Relaxed crystal structures

K2ZnSe2 (Ibam), relaxed in r2SCAN+rVV10:
{"group": "Ibam", "cell": {"a": 6.851, "b": 13.095, "c": 6.401}, "sites": [["K", "8j", 0.174, 0.356, 0], ["Zn", "4a", 0, 0, 0.25], ["Se", "8j", 0.1924, 0.105, 0]]}

Zn4Be16Se19 (I-4), relaxed in r2SCAN+rVV10:
{"group": "I-4", "cell": {"a": 11.537, "c": 10.308}, "sites": [["Zn", "8g", 0.1187, 0.0383, 0.0977], ["Be", "8g", 0.2528, 0.746, 0.1306], ["Be", "8g", 0.0484, 0.3521, 0.1254], ["Be", "8g", 0.4491, 0.1499, 0.1269], ["Be", "8g", 0.3472, 0.4479, 0.1213], ["Se", "8g", 0.3015, 0.1026, -0.0059], ["Se", "8g", 0.1993, 0.8941, 0.2516], ["Se", "8g", 0.2014, 0.9075, 0.7512], ["Se", "8g", 0.3998, 0.8016, 0.0037], ["Se", "2b", 0, 0, 0.5], ["Se", "2c", 0, 0.5, 0.25], ["Se", "2d", 0, 0.5, 0.75]]}

Li16Zn8Al16Se39 (P1), relaxed in r2SCAN+rVV10:
{"group": "P1", "cell": {"a": 12.903, "b": 12.781, "c": 10.944, "alpha": 90.49, "beta": 90.31, "gamma": 90.87}, "sites": [["Zn", "1a", 0.039, 0.013, 0.03], ["Zn", "1a", 0.3316, 0.0931, -0.0444], ["Zn", "1a", 0.0989, 0.1376, 0.19], ["Zn", "1a", 0.2104, 0.8506, 0.269], ["Zn", "1a", 0.7083, 0.8826, 0.4802], ["Zn", "1a", 0.5094, 0.4767, 0.4866], ["Zn", "1a", 0.8096, 0.5837, 0.4925], ["Zn", "1a", 0.6053, 0.1814, 0.4953], ["Li", "1a", 0.41, 0.7816, -0.0155], ["Li", "1a", 0.8081, 0.5803, -0.0115], ["Li", "1a", 0.2012, 0.3863, -0.0141], ["Li", "1a", 0.6019, 0.1793, -0.0047], ["Li", "1a", 0.5067, -0.0224, 0.2381], ["Li", "1a", 0.9053, 0.778, 0.2281], ["Li", "1a", 0.3045, 0.5813, 0.231], ["Li", "1a", 0.7047, 0.3812, 0.2394], ["Li", "1a", 0.3053, 0.0798, 0.4883], ["Li", "1a", 0.1016, 0.679, 0.4918], ["Li", "1a", 0.9035, 0.2873, 0.4839], ["Li", "1a", 0.2049, 0.8786, 0.7353], ["Li", "1a", 0.6095, 0.678, 0.7411], ["Li", "1a", 0.0032, 0.4819, 0.7362], ["Li", "1a", 0.404, 0.2779, 0.7366], ["Li", "1a", 0.8007, 0.0855, 0.7396], ["Al", "1a", 0.7087, 0.8839, -0.0135], ["Al", "1a", 0.1102, 0.6859, -0.012], ["Al", "1a", 0.5059, 0.4786, -0.0138], ["Al", "1a", 0.9035, 0.2784, -0.0136], ["Al", "1a", 0.6095, 0.6823, 0.2354], ["Al", "1a", 0.0046, 0.4763, 0.2385], ["Al", "1a", 0.4007, 0.2794, 0.2325], ["Al", "1a", 0.8087, 0.0793, 0.2382], ["Al", "1a", 0.0047, -0.0199, 0.4852], ["Al", "1a", 0.4118, 0.7813, 0.4885], ["Al", "1a", 0.2009, 0.3729, 0.4753], ["Al", "1a", 0.1057, 0.1813, 0.7348], ["Al", "1a", 0.5044, -0.0179, 0.737], ["Al", "1a", 0.9102, 0.7872, 0.7463], ["Al", "1a", 0.3073, 0.579, 0.7343], ["Al", "1a", 0.704, 0.3764, 0.7376], ["Se", "1a", 0.8576, 0.9383, 0.1073], ["Se", "1a", 0.0544, 0.8417, 0.8804], ["Se", "1a", 0.9605, 0.1325, 0.8631], ["Se", "1a", 0.4466, 0.1297, 0.1197], ["Se", "1a", 0.3601, 0.9308, 0.8559], ["Se", "1a", 0.2467, 0.232, 0.86], ["Se", "1a", 0.049, 0.3262, 0.1127], ["Se", "1a", 0.2466, 0.2268, 0.3439], ["Se", "1a", 0.9582, 0.1263, 0.3602], ["Se", "1a", 0.2545, 0.7374, 0.1073], ["Se", "1a", 0.3587, 0.9227, 0.3687], ["Se", "1a", 0.0491, 0.8343, 0.3651], ["Se", "1a", 0.5666, 0.8274, 0.1108], ["Se", "1a", 0.969, 0.6226, 0.1088], ["Se", "1a", 0.3615, 0.4268, 0.1088], ["Se", "1a", 0.7632, 0.2249, 0.1147], ["Se", "1a", 0.6495, 0.5346, 0.1115], ["Se", "1a", 0.7542, 0.729, 0.3609], ["Se", "1a", 0.1535, 0.5218, 0.3602], ["Se", "1a", 0.5463, 0.3244, 0.3605], ["Se", "1a", 0.6631, 0.0353, 0.3612], ["Se", "1a", 0.4627, 0.6339, 0.3624], ["Se", "1a", 0.8589, 0.4408, 0.359], ["Se", "1a", 0.4599, 0.1248, 0.6151], ["Se", "1a", 0.8594, 0.931, 0.614], ["Se", "1a", 0.2685, 0.7247, 0.609], ["Se", "1a", 0.6588, 0.5246, 0.6145], ["Se", "1a", 0.0632, 0.3272, 0.6097], ["Se", "1a", 0.1462, 0.0325, 0.6122], ["Se", "1a", 0.5589, 0.8333, 0.6128], ["Se", "1a", 0.9512, 0.641, 0.6255], ["Se", "1a", 0.3489, 0.4299, 0.6029], ["Se", "1a", 0.7539, 0.2359, 0.6134], ["Se", "1a", 0.6511, 0.0252, 0.8648], ["Se", "1a", 0.4536, 0.6208, 0.8601], ["Se", "1a", 0.8515, 0.422, 0.864], ["Se", "1a", 0.763, 0.7399, 0.8655], ["Se", "1a", 0.159, 0.5429, 0.8569], ["Se", "1a", 0.5584, 0.3337, 0.8645]]}

Li16Zn8Al16Se37S2 (P1), relaxed in r2SCAN+rVV10:
{"group": "P1", "cell": {"a": 12.866, "b": 12.749, "c": 10.923, "alpha": 90.68, "beta": 90.37, "gamma": 90.68}, "sites": [["Zn", "1a", 0.039, 0.013, 0.03], ["Zn", "1a", 0.3275, 0.0962, -0.047], ["Zn", "1a", 0.0919, 0.1375, 0.1944], ["Zn", "1a", 0.2076, 0.8488, 0.2635], ["Zn", "1a", 0.7065, 0.8769, 0.485], ["Zn", "1a", 0.0978, 0.6829, 0.4902], ["Zn", "1a", 0.8051, 0.5825, 0.4907], ["Zn", "1a", 0.0032, -0.0208, 0.4885], ["Li", "1a", 0.4077, 0.7819, -0.0216], ["Li", "1a", 0.7955, 0.5761, -0.0035], ["Li", "1a", 0.2014, 0.3871, -0.0116], ["Li", "1a", 0.597, 0.18, -0.0057], ["Li", "1a", 0.5012, -0.0248, 0.2363], ["Li", "1a", 0.9016, 0.7766, 0.2272], ["Li", "1a", 0.302, 0.5833, 0.2309], ["Li", "1a", 0.6965, 0.3891, 0.2316], ["Li", "1a", 0.2984, 0.0843, 0.4891], ["Li", "1a", 0.4985, 0.4788, 0.4956], ["Li", "1a", 0.9009, 0.2857, 0.4772], ["Li", "1a", 0.2007, 0.882, 0.7358], ["Li", "1a", 0.6067, 0.6764, 0.7401], ["Li", "1a", -0.0008, 0.4789, 0.7385], ["Li", "1a", 0.399, 0.2902, 0.7277], ["Li", "1a", 0.8004, 0.0828, 0.7395], ["Al", "1a", 0.7071, 0.8825, -0.0149], ["Al", "1a", 0.1063, 0.6852, -0.0141], ["Al", "1a", 0.5042, 0.4811, -0.0116], ["Al", "1a", 0.9016, 0.2782, -0.0127], ["Al", "1a", 0.6021, 0.6794, 0.232], ["Al", "1a", -0.0005, 0.4773, 0.2365], ["Al", "1a", 0.3992, 0.277, 0.2358], ["Al", "1a", 0.8085, 0.0831, 0.237], ["Al", "1a", 0.604, 0.1812, 0.4886], ["Al", "1a", 0.4056, 0.782, 0.48], ["Al", "1a", 0.1989, 0.3771, 0.4859], ["Al", "1a", 0.1051, 0.1807, 0.7335], ["Al", "1a", 0.5042, -0.0188, 0.736], ["Al", "1a", 0.9061, 0.7895, 0.7459], ["Al", "1a", 0.3013, 0.5711, 0.73], ["Al", "1a", 0.7003, 0.3816, 0.7372], ["Se", "1a", 0.8544, 0.9388, 0.1079], ["Se", "1a", 0.0512, 0.8416, 0.8797], ["Se", "1a", 0.9593, 0.1329, 0.8634], ["Se", "1a", 0.4422, 0.1279, 0.119], ["Se", "1a", 0.3583, 0.9335, 0.8524], ["Se", "1a", 0.2467, 0.2369, 0.8567], ["Se", "1a", 0.0484, 0.3271, 0.113], ["Se", "1a", 0.2433, 0.2334, 0.3479], ["Se", "1a", 0.9556, 0.1263, 0.3586], ["Se", "1a", 0.2531, 0.736, 0.1016], ["Se", "1a", 0.3515, 0.9272, 0.3675], ["Se", "1a", 0.0479, 0.8277, 0.3631], ["Se", "1a", 0.5638, 0.8266, 0.1074], ["Se", "1a", 0.9641, 0.6218, 0.1056], ["Se", "1a", 0.3618, 0.4265, 0.1132], ["Se", "1a", 0.7586, 0.2271, 0.1131], ["Se", "1a", 0.7493, 0.7269, 0.3567], ["Se", "1a", 0.1483, 0.526, 0.3635], ["Se", "1a", 0.5459, 0.3217, 0.3636], ["Se", "1a", 0.6605, 0.0342, 0.3623], ["Se", "1a", 0.4574, 0.6354, 0.3595], ["Se", "1a", 0.8536, 0.4404, 0.355], ["Se", "1a", 0.4618, 0.1277, 0.6115], ["Se", "1a", 0.8537, 0.9285, 0.6154], ["Se", "1a", 0.2618, 0.7239, 0.6085], ["Se", "1a", 0.66, 0.5261, 0.6148], ["Se", "1a", 0.0561, 0.3269, 0.6096], ["Se", "1a", 0.1474, 0.0335, 0.6149], ["Se", "1a", 0.5516, 0.8315, 0.6104], ["Se", "1a", 0.9525, 0.6401, 0.6232], ["Se", "1a", 0.7486, 0.2348, 0.611], ["Se", "1a", 0.6495, 0.0255, 0.8642], ["Se", "1a", 0.4479, 0.6185, 0.8556], ["Se", "1a", 0.8479, 0.4215, 0.8656], ["Se", "1a", 0.7612, 0.7358, 0.8663], ["Se", "1a", 0.1545, 0.5405, 0.8565], ["Se", "1a", 0.555, 0.3357, 0.8637], ["S", "1a", 0.638, 0.5383, 0.1107], ["S", "1a", 0.3366, 0.4339, 0.6024]]}

Li16Zn8Al16Se37S2 (P1), relaxed in r2SCAN:
{"group": "P1", "cell": {"a": 12.942, "b": 12.823, "c": 10.962, "alpha": 90.48, "beta": 90.23, "gamma": 90.73}, "sites": [["Zn", "1a", 0.039, 0.013, 0.03], ["Zn", "1a", 0.3295, 0.0923, -0.0489], ["Zn", "1a", 0.0913, 0.135, 0.1953], ["Zn", "1a", 0.2124, 0.8415, 0.2663], ["Zn", "1a", 0.7106, 0.8726, 0.4875], ["Zn", "1a", 0.1004, 0.6774, 0.4919], ["Zn", "1a", 0.8084, 0.578, 0.4921], ["Zn", "1a", 0.0076, -0.0256, 0.4881], ["Li", "1a", 0.4099, 0.7794, -0.0208], ["Li", "1a", 0.8054, 0.5728, -0.0124], ["Li", "1a", 0.2037, 0.3816, -0.0125], ["Li", "1a", 0.5994, 0.1752, -0.0044], ["Li", "1a", 0.5034, -0.0286, 0.2368], ["Li", "1a", 0.9049, 0.7739, 0.2285], ["Li", "1a", 0.3045, 0.5773, 0.2331], ["Li", "1a", 0.7018, 0.3759, 0.2428], ["Li", "1a", 0.3084, 0.0803, 0.4958], ["Li", "1a", 0.5081, 0.4756, 0.4887], ["Li", "1a", 0.9097, 0.2805, 0.4868], ["Li", "1a", 0.2027, 0.8802, 0.7361], ["Li", "1a", 0.6088, 0.6715, 0.7418], ["Li", "1a", 0.0062, 0.4672, 0.7301], ["Li", "1a", 0.4069, 0.2707, 0.7255], ["Li", "1a", 0.8038, 0.0784, 0.7389], ["Al", "1a", 0.7095, 0.8797, -0.0154], ["Al", "1a", 0.108, 0.6809, -0.0127], ["Al", "1a", 0.5033, 0.4733, -0.0137], ["Al", "1a", 0.9039, 0.2743, -0.0137], ["Al", "1a", 0.6056, 0.6794, 0.2352], ["Al", "1a", 0.0006, 0.4728, 0.2377], ["Al", "1a", 0.3987, 0.2703, 0.2364], ["Al", "1a", 0.8101, 0.0789, 0.2382], ["Al", "1a", 0.6031, 0.1722, 0.493], ["Al", "1a", 0.4086, 0.7781, 0.4826], ["Al", "1a", 0.195, 0.3672, 0.4856], ["Al", "1a", 0.1079, 0.18, 0.7293], ["Al", "1a", 0.5079, -0.0207, 0.7329], ["Al", "1a", 0.9099, 0.7849, 0.7464], ["Al", "1a", 0.3028, 0.5692, 0.7342], ["Al", "1a", 0.7022, 0.3763, 0.7369], ["Se", "1a", 0.8553, 0.9359, 0.1081], ["Se", "1a", 0.0533, 0.8367, 0.8806], ["Se", "1a", 0.9628, 0.1319, 0.8604], ["Se", "1a", 0.4421, 0.1233, 0.1183], ["Se", "1a", 0.3624, 0.9315, 0.8493], ["Se", "1a", 0.2492, 0.2322, 0.854], ["Se", "1a", 0.0488, 0.3242, 0.1127], ["Se", "1a", 0.2432, 0.2253, 0.3484], ["Se", "1a", 0.9563, 0.1214, 0.36], ["Se", "1a", 0.255, 0.7305, 0.1025], ["Se", "1a", 0.3543, 0.9223, 0.3697], ["Se", "1a", 0.0523, 0.8226, 0.3645], ["Se", "1a", 0.567, 0.824, 0.1076], ["Se", "1a", 0.9665, 0.618, 0.1079], ["Se", "1a", 0.3629, 0.4201, 0.1145], ["Se", "1a", 0.7618, 0.2219, 0.1128], ["Se", "1a", 0.6459, 0.5298, 0.1124], ["Se", "1a", 0.7527, 0.7236, 0.3594], ["Se", "1a", 0.1483, 0.5186, 0.3657], ["Se", "1a", 0.5446, 0.3105, 0.3662], ["Se", "1a", 0.6627, 0.029, 0.3644], ["Se", "1a", 0.4603, 0.6341, 0.36], ["Se", "1a", 0.8586, 0.434, 0.3612], ["Se", "1a", 0.8584, 0.9238, 0.6158], ["Se", "1a", 0.2641, 0.7201, 0.6097], ["Se", "1a", 0.6634, 0.5218, 0.6163], ["Se", "1a", 0.1502, 0.0321, 0.6139], ["Se", "1a", 0.5542, 0.8281, 0.6116], ["Se", "1a", 0.9552, 0.6351, 0.6249], ["Se", "1a", 0.3424, 0.4251, 0.6022], ["Se", "1a", 0.7478, 0.2298, 0.6108], ["Se", "1a", 0.6516, 0.0218, 0.863], ["Se", "1a", 0.4493, 0.6141, 0.8584], ["Se", "1a", 0.8522, 0.415, 0.8604], ["Se", "1a", 0.7638, 0.7342, 0.8657], ["Se", "1a", 0.1552, 0.5368, 0.8577], ["Se", "1a", 0.5571, 0.3295, 0.8624], ["S", "1a", 0.471, 0.1168, 0.6113], ["S", "1a", 0.0639, 0.318, 0.6091]]}
